Relaxed structures from a DFT study of Si substituting for Ni at the coincidence interface of NiAl(110) with Ru(0001)

They can include metastable forms and reference structures, such as a clean host or a free molecule. Learned potentials proposed many of the starting structures, and made any amorphous part.

A periodic cell (Al56Ni55Ru60Si), relaxed in r2SCAN with the first 31 atoms held:
172
Lattice="0 8.0993 0 -11.4542 -4.0497 0 -1.27 0 22.9982" pbc="T T T"
Ru -9.828 -2.694 18.972
Ru -12.131 -1.323 18.952
Ru -7.493 -1.332 18.971
Ru -9.79 0.001 18.965
Ru -5.289 0.001 19.039
Ru -12.131 1.324 18.952
Ru -7.493 1.334 18.971
Ru -2.93 1.272 18.964
Ru -9.828 2.695 18.972
Ru -5.188 2.766 18.962
Ru -12.036 4.05 19.011
Ru -7.566 4.05 18.987
Ru -5.188 5.334 18.962
Ru -2.93 6.829 18.964
Ru -2.924 4.05 19.089
Al -11.429 -2.161 21.174
Al -8.602 -2.043 21.175
Ni -7.287 0.001 21.225
Ni -4.118 0.001 21.246
Ni -1.669 0.001 21.24
Al -5.777 1.871 21.181
Al -8.602 2.044 21.175
Al -11.429 2.162 21.174
Al -2.874 2.252 21.186
Ni -9.928 4.05 21.223
Ni -4.55 4.05 21.21
Ni -1.196 4.05 21.193
Al -2.874 5.849 21.186
Al -5.777 6.229 21.181
Ni -10.062 0.001 21.402
Ni -7.091 4.05 21.38
Ni -8.773 -2.047 0.232
Ni -5.892 -2.006 0.235
Al -4.447 0 0.213
Ni -8.771 2.049 0.231
Ni -5.891 2.007 0.236
Ni -3.031 2.035 0.204
Ni -0.178 2.037 0.199
Al -1.603 4.049 0.218
Al -10.226 4.05 0.201
Ni -3.03 6.066 0.204
Ni -0.179 6.065 0.196
Al -10.211 0.001 0.301
Al -7.33 0 0.275
Al -1.609 0.002 0.302
Al -7.321 4.051 0.257
Al -4.452 4.051 0.309
Ni -8.772 4.051 2.241
Al -10.207 -2.03 2.265
Al -7.331 -2.026 2.266
Ni -8.763 -0.003 2.284
Ni -5.887 -0.001 2.257
Ni -3.047 0 2.276
Ni -0.17 -0.007 2.28
Al -10.199 2.028 2.256
Al -7.331 2.024 2.268
Al -4.463 2.02 2.264
Al -1.601 2.025 2.263
Ni -5.9 4.049 2.284
Ni -3.024 4.045 2.278
Ni -0.187 4.053 2.287
Al -4.462 6.077 2.265
Al -1.609 6.072 2.254
Ni -11.629 -2.03 4.323
Ni -8.756 -2.024 4.285
Al -10.194 -0.003 4.284
Al -7.318 -0.003 4.297
Al -4.478 -0.004 4.3
Al -1.613 -0.004 4.281
Ni -11.629 2.023 4.285
Ni -8.758 2.017 4.288
Ni -5.899 2.028 4.295
Ni -3.046 2.021 4.29
Al -10.187 4.046 4.277
Al -7.342 4.047 4.29
Al -4.463 4.047 4.297
Al -1.612 4.046 4.289
Ni -5.9 6.065 4.294
Ni -3.044 6.072 4.296
Al -10.202 -2.03 6.317
Al -7.334 -2.026 6.326
Ni -11.633 0.032 6.278
Ni -8.768 -0.014 6.304
Ni -3.037 0.005 6.309
Al -10.187 2.028 6.307
Al -7.337 2.019 6.316
Al -4.466 2.015 6.333
Al -1.602 2.02 6.32
Ni -11.625 4.009 6.272
Ni -5.901 4.044 6.3
Ni -3.014 4.032 6.322
Ni -8.791 4.06 6.318
Al -4.465 6.072 6.323
Al -1.617 6.061 6.312
Ni -5.897 -0.005 6.353
Al -1.639 -0.093 8.264
Al -10.168 0.07 8.264
Al -4.474 4.022 8.295
Al -7.334 4.062 8.29
Ni -8.809 -2.036 8.387
Al -7.348 -0.017 8.359
Al -4.449 0.008 8.385
Ni -11.628 2.013 8.371
Ni -8.732 2.042 8.377
Ni -5.919 1.995 8.355
Ni -2.983 2.023 8.403
Al -10.166 3.995 8.363
Al -1.641 4.095 8.371
Ni -3.077 6.042 8.394
Ni -5.884 6.092 8.356
Si -11.635 -2.035 8.608
Ni -5.912 4.042 10.177
Ni -11.827 -3.917 10.295
Ni -11.404 -0.112 10.324
Ni -8.886 -0.019 10.262
Ni -2.86 0.009 10.311
Al -7.284 -1.977 10.421
Ni -5.939 -0.002 10.37
Al -7.319 1.937 10.435
Al -4.533 1.945 10.421
Al -10.185 2.206 10.407
Ni -8.565 4.011 10.374
Ni -3.289 4.088 10.394
Al -1.604 5.869 10.411
Al -4.506 6.183 10.437
Al -10.009 -2.249 10.553
Al -1.788 2.284 10.554
Ru -10.497 4.042 12.529
Ru -1.405 4.064 12.527
Ru -5.946 -1.345 12.633
Ru -8.183 0.007 12.607
Ru -3.721 0.005 12.614
Ru -10.565 1.276 12.629
Ru -5.946 1.354 12.634
Ru -8.272 2.733 12.641
Ru -3.635 2.713 12.643
Ru -5.952 4.056 12.632
Ru -8.265 5.371 12.64
Ru -1.364 6.822 12.633
Ru -10.578 -1.265 12.669
Ru -1.354 1.282 12.68
Ru -3.635 5.394 12.651
Ru -9.799 -2.696 14.736
Ru -7.502 -1.35 14.743
Ru -12.095 -1.346 14.734
Ru -9.762 0.006 14.731
Ru -2.923 1.343 14.73
Ru -12.091 1.355 14.718
Ru -7.499 1.353 14.746
Ru -9.802 2.691 14.735
Ru -5.203 2.713 14.733
Ru -7.5 4.05 14.721
Ru -5.205 5.393 14.734
Ru -2.918 6.763 14.72
Ru -5.228 0.003 14.755
Ru -12.06 4.046 14.788
Ru -2.924 4.052 14.774
Ru -3.705 0 16.839
Ru -10.532 4.049 16.845
Ru -1.393 4.055 16.819
Ru -5.963 -1.356 16.864
Ru -10.555 -1.338 16.875
Ru -8.253 -0.001 16.879
Ru -10.557 1.339 16.875
Ru -1.385 1.342 16.886
Ru -5.961 1.358 16.864
Ru -8.265 2.702 16.865
Ru -3.668 2.699 16.881
Ru -5.991 4.049 16.886
Ru -8.265 5.397 16.867
Ru -3.668 5.405 16.878
Ru -1.386 6.756 16.883

A periodic cell (Al56Ni55Ru60Si), relaxed in r2SCAN with the first 31 atoms held:
172
Lattice="0 8.0993 0 -11.4542 -4.0497 0 -1.27 0 22.9982" pbc="T T T"
Ru -9.828 -2.694 18.972
Ru -12.131 -1.323 18.952
Ru -7.493 -1.332 18.971
Ru -9.79 0.001 18.965
Ru -5.289 0.001 19.039
Ru -12.131 1.324 18.952
Ru -7.493 1.334 18.971
Ru -2.93 1.272 18.964
Ru -9.828 2.695 18.972
Ru -5.188 2.766 18.962
Ru -12.036 4.05 19.011
Ru -7.566 4.05 18.987
Ru -5.188 5.334 18.962
Ru -2.93 6.829 18.964
Ru -2.924 4.05 19.089
Al -11.429 -2.161 21.174
Al -8.602 -2.043 21.175
Ni -7.287 0.001 21.225
Ni -4.118 0.001 21.246
Ni -1.669 0.001 21.24
Al -5.777 1.871 21.181
Al -8.602 2.044 21.175
Al -11.429 2.162 21.174
Al -2.874 2.252 21.186
Ni -9.928 4.05 21.223
Ni -4.55 4.05 21.21
Ni -1.196 4.05 21.193
Al -2.874 5.849 21.186
Al -5.777 6.229 21.181
Ni -10.062 0.001 21.402
Ni -7.091 4.05 21.38
Ni -8.79 -2.047 0.234
Ni -5.911 -2.005 0.237
Al -4.467 0.001 0.217
Ni -8.788 2.05 0.233
Ni -5.911 2.007 0.238
Ni -3.051 2.036 0.206
Ni -0.196 2.036 0.205
Al -10.243 4.05 0.199
Al -1.623 4.05 0.22
Ni -3.049 6.066 0.208
Ni -0.197 6.066 0.204
Al -10.227 0.002 0.301
Al -7.35 0 0.28
Al -1.629 0.002 0.302
Al -7.338 4.051 0.259
Al -4.471 4.051 0.314
Ni -8.811 4.051 2.243
Al -10.236 -2.027 2.267
Al -7.371 -2.023 2.274
Ni -8.804 0.001 2.295
Ni -5.926 0.001 2.262
Ni -3.08 0.001 2.28
Ni -0.203 0.001 2.272
Al -10.236 2.029 2.267
Al -7.371 2.025 2.274
Al -4.499 2.023 2.27
Al -1.64 2.027 2.264
Ni -5.938 4.05 2.287
Ni -3.056 4.05 2.285
Ni -0.219 4.05 2.284
Al -4.499 6.078 2.27
Al -1.64 6.074 2.264
Ni -11.677 -2.027 4.301
Ni -8.819 -2.026 4.308
Al -10.245 0 4.308
Al -7.384 -0.001 4.308
Al -4.532 -0.001 4.298
Al -1.656 0 4.289
Ni -11.676 2.025 4.301
Ni -8.818 2.024 4.307
Ni -5.957 2.028 4.298
Ni -3.091 2.023 4.301
Al -10.245 4.049 4.284
Al -7.393 4.049 4.287
Al -4.518 4.049 4.3
Al -1.659 4.049 4.3
Ni -5.957 6.071 4.297
Ni -3.091 6.076 4.301
Al -10.264 -2.03 6.343
Al -7.41 -2.021 6.336
Ni -11.707 -0.001 6.304
Ni -5.978 -0.001 6.34
Ni -3.11 -0.002 6.298
Al -10.264 2.027 6.343
Al -7.41 2.018 6.336
Al -4.543 2.021 6.327
Al -1.67 2.026 6.328
Ni -11.686 4.048 6.297
Ni -8.838 4.048 6.302
Ni -5.979 4.048 6.307
Ni -3.101 4.048 6.326
Al -4.543 6.074 6.326
Al -1.671 6.07 6.328
Ni -8.83 -0.001 6.356
Al -10.299 -0.003 8.281
Al -4.536 -0.002 8.332
Al -1.687 -0.003 8.271
Al -10.291 4.049 8.336
Al -7.423 4.047 8.294
Al -4.553 4.046 8.307
Ni -11.718 -2.034 8.398
Ni -8.857 -2.046 8.436
Al -7.437 -0.002 8.391
Ni -11.716 2.03 8.399
Ni -8.858 2.04 8.435
Ni -6.002 1.988 8.375
Ni -3.116 2.041 8.364
Al -1.684 4.049 8.369
Ni -6 6.105 8.374
Ni -3.12 6.053 8.363
Ni -3.07 -0.003 10.236
Ni -5.999 4.043 10.185
Ni -11.554 0 10.348
Al -10.365 -2.386 10.429
Al -7.364 -1.929 10.449
Ni -5.886 -0.002 10.364
Ni -0.629 0.001 10.407
Al -7.368 1.923 10.449
Al -4.577 1.989 10.42
Al -1.763 2.203 10.419
Al -10.367 2.387 10.429
Ni -8.615 4.049 10.392
Ni -3.297 4.048 10.385
Al -1.765 5.895 10.418
Al -4.58 6.105 10.422
Si -9.362 -0.001 10.661
Ru -8.097 0.003 12.537
Ru -10.484 4.053 12.525
Ru -5.902 -1.355 12.631
Ru -10.52 -1.294 12.62
Ru -3.681 0.007 12.613
Ru -10.518 1.302 12.621
Ru -5.903 1.363 12.632
Ru -3.593 2.71 12.637
Ru -8.238 2.755 12.649
Ru -5.907 4.058 12.632
Ru -1.383 4.054 12.553
Ru -8.238 5.352 12.649
Ru -3.593 5.395 12.64
Ru -1.321 1.304 12.656
Ru -1.321 6.8 12.653
Ru -9.778 -2.685 14.732
Ru -12.065 -1.343 14.72
Ru -9.738 0.002 14.731
Ru -5.205 0.004 14.749
Ru -12.066 1.348 14.719
Ru -2.893 1.343 14.723
Ru -9.777 2.69 14.731
Ru -5.178 2.712 14.732
Ru -7.471 4.054 14.722
Ru -5.177 5.394 14.736
Ru -2.894 6.763 14.721
Ru -7.475 -1.355 14.751
Ru -7.474 1.361 14.75
Ru -12.045 4.05 14.794
Ru -2.907 4.051 14.774
Ru -3.692 0.001 16.837
Ru -10.519 4.051 16.842
Ru -1.38 4.052 16.814
Ru -5.95 -1.355 16.865
Ru -10.543 -1.336 16.877
Ru -8.241 0.001 16.871
Ru -10.544 1.337 16.878
Ru -1.374 1.346 16.884
Ru -5.948 1.358 16.865
Ru -8.255 2.703 16.87
Ru -3.655 2.698 16.879
Ru -5.978 4.049 16.886
Ru -8.254 5.398 16.872
Ru -3.654 5.405 16.879
Ru -1.374 6.756 16.884

A slab (Al56Ni55Ru60Si), relaxed in r2SCAN with the first 31 atoms held:
172
Lattice="0 8.0993 0 -11.4542 -4.0497 0 0 0 33.82" pbc="T T F"
Ru -9.828 -2.691 12.832
Ru -7.493 -1.33 12.831
Ru -9.79 0.003 12.825
Ru -7.493 1.337 12.831
Ru -2.93 1.274 12.824
Ru -9.828 2.698 12.832
Ru -0.677 2.729 12.812
Ru -5.188 2.769 12.822
Ru -7.566 4.053 12.847
Ru -5.188 5.337 12.822
Ru -0.677 5.376 12.812
Ru -2.93 6.832 12.824
Ru -5.289 0.003 12.898
Ru -0.582 0.003 12.871
Ru -2.924 4.053 12.949
Al -11.429 -2.158 15.034
Al -8.602 -2.04 15.035
Al -5.777 -1.868 15.041
Al -5.777 1.874 15.041
Al -8.602 2.047 15.035
Al -11.429 2.165 15.034
Al -2.874 2.255 15.046
Al -2.874 5.851 15.046
Ni -7.287 0.003 15.085
Ni -4.118 0.003 15.106
Ni -1.669 0.003 15.1
Ni -9.928 4.053 15.083
Ni -4.55 4.053 15.07
Ni -1.196 4.053 15.053
Ni -7.091 4.053 15.24
Ni -10.062 0.003 15.262
Si -0.633 0.001 4.784
Ru -10.434 4.055 6.449
Ru -8.243 -2.697 6.512
Ru -5.952 -1.351 6.512
Ru -10.535 -1.321 6.514
Ru -8.24 0.007 6.511
Ru -3.707 0.006 6.521
Ru -10.533 1.329 6.516
Ru -5.952 1.358 6.512
Ru -1.43 1.434 6.463
Ru -8.244 2.703 6.512
Ru -3.678 2.702 6.518
Ru -5.978 4.056 6.52
Ru -1.388 4.055 6.511
Ru -3.68 5.403 6.517
Ru -1.433 6.673 6.464
Ru -9.8 -2.686 8.584
Ru -7.503 -1.342 8.593
Ru -9.789 0.004 8.56
Ru -5.222 0.003 8.575
Ru -0.627 0.003 8.581
Ru -7.502 1.351 8.594
Ru -2.923 1.351 8.59
Ru -9.8 2.695 8.585
Ru -5.217 2.708 8.591
Ru -0.628 2.703 8.585
Ru -7.508 4.054 8.579
Ru -2.928 4.053 8.597
Ru -5.218 5.399 8.593
Ru -0.629 5.406 8.586
Ru -2.923 6.755 8.589
Ru -8.27 -2.699 10.732
Ru -5.968 -1.348 10.732
Ru -8.266 0.003 10.738
Ru -3.71 0.003 10.71
Ru -1.387 1.341 10.74
Ru -5.967 1.355 10.731
Ru -8.269 2.706 10.733
Ru -3.674 2.702 10.742
Ru -10.548 4.053 10.695
Ru -5.994 4.053 10.742
Ru -1.403 4.053 10.682
Ru -3.673 5.403 10.742
Ru -1.386 6.765 10.741
Ru -10.56 -1.338 10.751
Ru -10.56 1.344 10.751
Ni -10.044 -2.045 17.094
Ni -7.16 -2.002 17.097
Al -8.601 0.003 17.135
Al -5.714 0.003 17.075
Al -0.041 0.003 17.061
Ni -7.16 2.008 17.097
Ni -4.299 2.037 17.065
Ni -1.45 2.039 17.061
Ni -10.043 2.051 17.094
Al -8.593 4.053 17.119
Al -2.874 4.053 17.073
Ni -4.298 6.069 17.064
Ni -1.45 6.067 17.061
Al -2.878 0.004 17.162
Al -5.722 4.053 17.17
Al -0.027 4.053 17.155
Al -8.604 -2.022 19.127
Al -5.728 -2.019 19.127
Ni -10.043 0.004 19.135
Ni -7.154 0.003 19.114
Ni -4.305 0.004 19.142
Ni -1.439 0.004 19.14
Al -8.604 2.029 19.128
Al -5.728 2.025 19.127
Al -2.872 2.028 19.123
Al -0.022 2.024 19.124
Ni -10.051 4.053 19.108
Ni -7.172 4.053 19.143
Ni -4.285 4.053 19.134
Ni -1.458 4.054 19.13
Al -2.872 6.078 19.123
Al -0.022 6.083 19.124
Ni -10.041 -2.021 21.149
Ni -7.171 -2.025 21.149
Al -8.601 0.004 21.144
Ni -7.17 2.031 21.15
Al -5.732 4.053 21.149
Al -5.734 0.003 21.159
Al -2.865 0.004 21.172
Al -0.018 0.003 21.169
Ni -10.042 2.027 21.151
Ni -4.299 2.025 21.157
Ni -1.443 2.032 21.166
Al -8.616 4.053 21.153
Al -2.873 4.053 21.158
Al -0.015 4.053 21.152
Ni -4.299 6.082 21.157
Ni -1.443 6.074 21.164
Al -8.605 -2.024 23.16
Al -5.738 -2.018 23.163
Ni -10.035 0.004 23.179
Ni -7.18 0.003 23.176
Ni -4.287 0.003 23.21
Al -8.604 2.031 23.16
Al -5.739 2.025 23.163
Al -2.874 2.026 23.183
Al -0.011 2.027 23.18
Ni -10.054 4.053 23.21
Ni -7.165 4.053 23.177
Ni -4.304 4.053 23.18
Ni -1.442 4.053 23.188
Al -2.874 6.08 23.183
Al -0.012 6.08 23.18
Ni -1.441 0.004 23.253
Ni -10.024 -2.039 25.172
Ni -7.172 -2.022 25.175
Al -11.452 0.003 25.207
Al -8.609 0.003 25.189
Al -5.759 0.003 25.181
Ni -10.023 2.045 25.172
Ni -7.171 2.029 25.177
Ni -4.318 2.01 25.172
Ni -1.443 2.05 25.188
Al -8.584 4.053 25.181
Al -5.733 4.054 25.189
Al -2.889 4.053 25.209
Ni -4.317 6.096 25.173
Ni -1.443 6.056 25.186
Al -2.839 0.004 25.314
Al -0.047 0.003 25.314
Ni -9.985 0.003 27.115
Ni -7.184 0.003 27.108
Ni -4.407 0.004 27.104
Ni -9.934 4.053 27.104
Ni -7.159 4.053 27.109
Ni -4.358 4.054 27.115
Ni -1.442 4.053 27.136
Al -11.423 -2.008 27.25
Al -11.423 2.015 27.248
Al -2.918 2.042 27.248
Al -2.918 6.064 27.249
Al -8.587 -2.021 27.32
Al -5.756 -2.021 27.319
Al -8.586 2.028 27.318
Al -5.755 2.028 27.318

A slab (Al56Ni55Ru60Si), relaxed in r2SCAN with the first 31 atoms held:
172
Lattice="0 8.0993 0 -11.4542 -4.0497 0 0 0 33.82" pbc="T T F"
Ru -9.828 -2.691 12.832
Ru -7.493 -1.33 12.831
Ru -9.79 0.003 12.825
Ru -7.493 1.337 12.831
Ru -2.93 1.274 12.824
Ru -9.828 2.698 12.832
Ru -0.677 2.729 12.812
Ru -5.188 2.769 12.822
Ru -7.566 4.053 12.847
Ru -5.188 5.337 12.822
Ru -0.677 5.376 12.812
Ru -2.93 6.832 12.824
Ru -5.289 0.003 12.898
Ru -0.582 0.003 12.871
Ru -2.924 4.053 12.949
Al -11.429 -2.158 15.034
Al -8.602 -2.04 15.035
Al -5.777 -1.868 15.041
Al -5.777 1.874 15.041
Al -8.602 2.047 15.035
Al -11.429 2.165 15.034
Al -2.874 2.255 15.046
Al -2.874 5.851 15.046
Ni -7.287 0.003 15.085
Ni -4.118 0.003 15.106
Ni -1.669 0.003 15.1
Ni -9.928 4.053 15.083
Ni -4.55 4.053 15.07
Ni -1.196 4.053 15.053
Ni -7.091 4.053 15.24
Ni -10.062 0.003 15.262
Ru -8.252 -2.699 6.513
Ru -5.961 -1.35 6.513
Ru -10.545 -1.343 6.512
Ru -8.248 0.007 6.511
Ru -3.679 0.006 6.516
Ru -10.545 1.35 6.513
Ru -5.961 1.357 6.514
Ru -1.383 1.356 6.516
Ru -8.253 2.706 6.512
Ru -3.672 2.698 6.515
Ru -10.538 4.055 6.505
Ru -5.963 4.056 6.519
Ru -1.385 4.056 6.509
Ru -3.673 5.409 6.515
Ru -1.382 6.751 6.515
Ru -9.795 -2.693 8.586
Ru -7.506 -1.347 8.592
Ru -9.793 0.003 8.575
Ru -5.219 0.003 8.579
Ru -0.631 0.003 8.587
Ru -7.506 1.354 8.593
Ru -2.922 1.354 8.586
Ru -9.795 2.699 8.586
Ru -5.214 2.706 8.592
Ru -0.631 2.7 8.581
Ru -7.505 4.052 8.574
Ru -2.928 4.053 8.588
Ru -5.214 5.4 8.594
Ru -0.631 5.406 8.581
Ru -2.923 6.752 8.584
Ru -8.268 -2.701 10.733
Ru -10.56 -1.337 10.742
Ru -5.967 -1.349 10.73
Ru -8.264 0.003 10.733
Ru -3.708 0.003 10.7
Ru -10.56 1.343 10.741
Ru -1.39 1.345 10.745
Ru -5.967 1.355 10.729
Ru -8.268 2.707 10.734
Ru -3.672 2.702 10.743
Ru -10.546 4.053 10.699
Ru -5.995 4.053 10.741
Ru -1.402 4.053 10.681
Ru -3.672 5.404 10.742
Ru -1.39 6.76 10.746
Ni -10.042 -2.045 17.094
Ni -7.16 -2.002 17.096
Al -8.599 0.003 17.135
Al -5.715 0.003 17.075
Al -0.04 0.003 17.061
Ni -7.16 2.008 17.095
Ni -4.3 2.038 17.066
Ni -1.449 2.041 17.061
Ni -10.041 2.052 17.093
Al -8.591 4.053 17.119
Al -2.874 4.053 17.075
Ni -4.3 6.068 17.066
Ni -1.449 6.065 17.061
Al -2.878 0.003 17.162
Al -5.723 4.053 17.17
Al -0.025 4.053 17.157
Al -8.6 -2.021 19.129
Al -5.731 -2.019 19.128
Ni -10.034 0.004 19.139
Ni -7.154 0.003 19.116
Ni -4.312 0.004 19.142
Ni -1.437 0.004 19.135
Al -8.6 2.028 19.129
Al -5.732 2.026 19.129
Al -2.874 2.028 19.123
Al -0.017 2.023 19.124
Ni -10.043 4.053 19.109
Ni -7.172 4.054 19.144
Ni -4.291 4.053 19.135
Ni -1.456 4.054 19.134
Al -2.874 6.079 19.123
Al -0.017 6.083 19.123
Al -2.879 4.053 21.149
Al -0.006 4.053 21.145
Ni -10.027 -2.018 21.155
Ni -7.17 -2.025 21.161
Al -8.591 0.004 21.156
Al -5.741 0.004 21.16
Al -2.872 0.004 21.159
Al -0.007 0.003 21.156
Ni -10.028 2.025 21.154
Ni -7.17 2.032 21.162
Ni -4.31 2.027 21.159
Ni -1.441 2.034 21.16
Al -8.609 4.053 21.155
Al -5.74 4.053 21.157
Ni -4.31 6.079 21.161
Ni -1.44 6.072 21.159
Ni -1.441 4.053 23.148
Al -8.602 -2.02 23.186
Al -5.738 -2.021 23.186
Ni -10.034 0.003 23.18
Ni -7.161 0.003 23.2
Ni -4.313 0.002 23.196
Ni -1.435 0.003 23.195
Al -8.602 2.027 23.186
Al -5.738 2.028 23.186
Al -2.875 2.025 23.174
Al -0.007 2.025 23.174
Ni -10.03 4.054 23.195
Ni -7.179 4.053 23.191
Ni -4.302 4.053 23.174
Al -2.875 6.08 23.173
Al -0.006 6.081 23.174
Ni -10.048 -2.045 25.21
Ni -7.167 -2.017 25.202
Al -11.448 0.004 25.182
Al -8.605 0.004 25.197
Al -2.848 0.004 25.195
Al -0.042 0.003 25.225
Ni -7.167 2.024 25.202
Ni -4.294 2.011 25.204
Ni -10.047 2.052 25.209
Ni -1.443 2.055 25.17
Al -8.597 4.053 25.23
Al -5.74 4.053 25.184
Al -2.888 4.053 25.187
Ni -4.293 6.096 25.206
Ni -1.443 6.05 25.167
Al -5.724 0.004 25.252
Ni -9.978 0.004 27.129
Ni -7.212 0.004 27.133
Ni -10.055 4.054 27.134
Ni -7.128 4.054 27.13
Ni -4.395 4.054 27.12
Ni -1.425 4.054 27.066
Ni -4.182 0.005 27.16
Al -8.596 -2.042 27.326
Al -5.74 -1.988 27.322
Al -8.595 2.05 27.326
Al -5.74 1.997 27.322
Al 0 2.106 27.289
Al -2.899 2.155 27.293
Al -2.898 5.953 27.293
Al -0.002 6.003 27.287
Si -1.532 0.005 27.558
